Relaxed crystal structures

Cu2HgSnSe3S (Cm), relaxed in r2SCAN:
{"group": "Cm", "cell": {"a": 8.185, "b": 8.199, "c": 6.979, "beta": 125.59}, "sites": [["Cu", "4b", 0, 0.2354, 0], ["Hg", "2a", 0.4898, 0, 0.4815], ["Sn", "2a", 0.9987, 0, 0.4839], ["Se", "2a", 0.611, 0, 0.1987], ["Se", "4b", 0.1371, 0.2431, 0.7715], ["S", "2a", 0.0982, 0, 0.2107]]}
